Relaxed crystal structures

CdCrF5 (Immm), relaxed in r2SCAN+U:
{"group": "Immm", "cell": {"a": 3.809, "b": 6.479, "c": 8.041}, "sites": [["Cd", "2a", 0, 0, 0], ["Cr", "2c", 0.5, 0.5, 0], ["F", "2d", 0.5, 0, 0.5], ["F", "4h", 0, 0.2962, 0.5], ["F", "4i", 0, 0, 0.2653]]}

K3CrF6 (P21/c), relaxed in r2SCAN+U:
{"group": "P2_1/n", "cell": {"a": 6.034, "b": 6.244, "c": 8.605, "beta": 89.91}, "sites": [["Cr", "2a", 0, 0, 0], ["K", "2d", 0, 0, 0.5], ["K", "4e", 0.5142, 0.9502, 0.2489], ["F", "4e", 0.0892, 0.0369, 0.2121], ["F", "4e", 0.7428, 0.1725, 0.0396], ["F", "4e", 0.1653, 0.2526, 0.9445]]}

Li3CrF6 (P-31c), relaxed in r2SCAN+U:
{"group": "P-31c", "cell": {"a": 4.993, "c": 9.361}, "sites": [["Cr", "2c", "1/3", "2/3", 0.25], ["Li", "2a", 0, 0, 0.25], ["Li", "4f", "1/3", "2/3", 0.5512], ["F", "12i", 0.0283, 0.3553, 0.1304]]}

Na3CrF6 (P-31c), relaxed in r2SCAN+U:
{"group": "P-31c", "cell": {"a": 5.565, "c": 9.995}, "sites": [["Cr", "2c", "1/3", "2/3", 0.25], ["Na", "2a", 0, 0, 0.25], ["Na", "4f", "1/3", "2/3", 0.5484], ["F", "12i", 0.0593, 0.3863, 0.1366]]}

Li3CrF6 (P-31m), relaxed in r2SCAN+U:
{"group": "P-31m", "cell": {"a": 5.026, "c": 5.168}, "sites": [["Cr", "1a", 0, 0, 0], ["Li", "1b", 0, 0, 0.5], ["Li", "2c", "1/3", "2/3", 0], ["F", "6k", 0.3095, 0, 0.2093]]}
